Relaxed crystal structures

W16Mo15Sb (Immm), relaxed in r2SCAN:
{"group": "Immm", "cell": {"a": 12.66, "b": 8.959, "c": 8.968}, "sites": [["Sb", "2a", 0, 0, 0], ["Mo", "2b", 0, 0.5, 0.5], ["Mo", "2c", 0.5, 0.5, 0], ["Mo", "2d", 0.5, 0, 0.5], ["Mo", "4e", 0.2502, 0, 0], ["Mo", "4f", 0.2497, 0.5, 0], ["Mo", "8n", 0.1275, 0.2556, 0], ["Mo", "8n", 0.3757, 0.2482, 0], ["W", "8m", 0.128, 0, 0.2567], ["W", "8m", 0.3757, 0, 0.2484], ["W", "8l", 0, 0.2506, 0.2505], ["W", "8k", 0.25, 0.25, 0.25]]}

W16Mo15Ga (Immm), relaxed in r2SCAN:
{"group": "Immm", "cell": {"a": 12.62, "b": 8.934, "c": 8.935}, "sites": [["Ga", "2a", 0, 0, 0], ["Mo", "2b", 0, 0.5, 0.5], ["Mo", "2c", 0.5, 0.5, 0], ["Mo", "2d", 0.5, 0, 0.5], ["Mo", "4e", 0.2477, 0, 0], ["Mo", "4f", 0.2499, 0.5, 0], ["Mo", "8n", 0.1264, 0.253, 0], ["Mo", "8n", 0.3756, 0.2487, 0], ["W", "8m", 0.1264, 0, 0.2533], ["W", "8m", 0.3755, 0, 0.2488], ["W", "8l", 0, 0.2483, 0.2478], ["W", "8k", 0.25, 0.25, 0.25]]}

W16Mo15Os (Immm), relaxed in r2SCAN:
{"group": "Immm", "cell": {"a": 12.621, "b": 8.941, "c": 8.921}, "sites": [["Os", "2a", 0, 0, 0], ["Mo", "2b", 0, 0.5, 0.5], ["Mo", "2c", 0.5, 0.5, 0], ["Mo", "2d", 0.5, 0, 0.5], ["Mo", "4e", 0.2482, 0, 0], ["Mo", "4f", 0.2504, 0.5, 0], ["Mo", "8n", 0.1256, 0.2512, 0], ["Mo", "8n", 0.375, 0.2501, 0], ["W", "8m", 0.1253, 0, 0.2503], ["W", "8m", 0.3749, 0, 0.2503], ["W", "8l", 0, 0.2487, 0.2484], ["W", "8k", 0.25, 0.25, 0.25]]}

W16Mo15Ru (Immm), relaxed in r2SCAN:
{"group": "Immm", "cell": {"a": 12.618, "b": 8.938, "c": 8.92}, "sites": [["Ru", "2a", 0, 0, 0], ["Mo", "2b", 0, 0.5, 0.5], ["Mo", "2c", 0.5, 0.5, 0], ["Mo", "2d", 0.5, 0, 0.5], ["Mo", "4e", 0.2477, 0, 0], ["Mo", "4f", 0.2504, 0.5, 0], ["Mo", "8n", 0.1258, 0.2516, 0], ["Mo", "8n", 0.375, 0.25, 0], ["W", "8m", 0.1254, 0, 0.2507], ["W", "8m", 0.3749, 0, 0.2502], ["W", "8l", 0, 0.2482, 0.2479], ["W", "8k", 0.25, 0.25, 0.25]]}

W16Mo15Ru (Immm), relaxed in LDA:
{"group": "Immm", "cell": {"a": 12.474, "b": 8.837, "c": 8.82}, "sites": [["Ru", "2a", 0, 0, 0], ["Mo", "2b", 0, 0.5, 0.5], ["Mo", "2c", 0.5, 0.5, 0], ["Mo", "2d", 0.5, 0, 0.5], ["Mo", "4e", 0.2475, 0, 0], ["Mo", "4f", 0.2504, 0.5, 0], ["Mo", "8n", 0.1259, 0.2519, 0], ["Mo", "8n", 0.375, 0.25, 0], ["W", "8m", 0.1255, 0, 0.251], ["W", "8m", 0.3749, 0, 0.2503], ["W", "8l", 0, 0.2481, 0.2477], ["W", "8k", 0.25, 0.25, 0.25]]}

W16Mo15Ru (Cm), relaxed in r2SCAN:
{"group": "Cm", "cell": {"a": 15.451, "b": 8.932, "c": 8.935, "beta": 125.3}, "sites": [["W", "2a", 0, 0, 0], ["W", "2a", 0.0001, 0, 0.5007], ["W", "2a", 0.2497, 0, 0.2503], ["W", "2a", 0.2516, 0, 0.7514], ["W", "2a", 0.375, 0, 0.1259], ["W", "2a", 0.5001, 0, 0.5003], ["W", "2a", 0.7483, 0, 0.2484], ["W", "2a", 0.7503, 0, 0.7511], ["W", "4b", 0.1253, 0.2497, 0.1253], ["W", "4b", 0.1254, 0.2501, 0.6255], ["W", "4b", 0.3749, 0.2497, 0.3749], ["W", "4b", 0.3749, 0.2507, 0.875], ["Mo", "2a", 0.1255, 0, 0.3753], ["Mo", "2a", 0.1255, 0, 0.8758], ["Mo", "2a", 0.3748, 0, 0.6235], ["Mo", "2a", 0.6261, 0, 0.378], ["Mo", "2a", 0.6259, 0, 0.8745], ["Mo", "2a", 0.8752, 0, 0.1253], ["Mo", "2a", 0.8751, 0, 0.6253], ["Mo", "4b", 0.0003, 0.2517, 0.2488], ["Mo", "4b", 0.0002, 0.2528, 0.7526], ["Mo", "4b", 0.2502, 0.2497, 0.0005], ["Mo", "4b", 0.2502, 0.2504, 0.5006], ["Ru", "2a", 0.4993, 0, 0.0017]]}
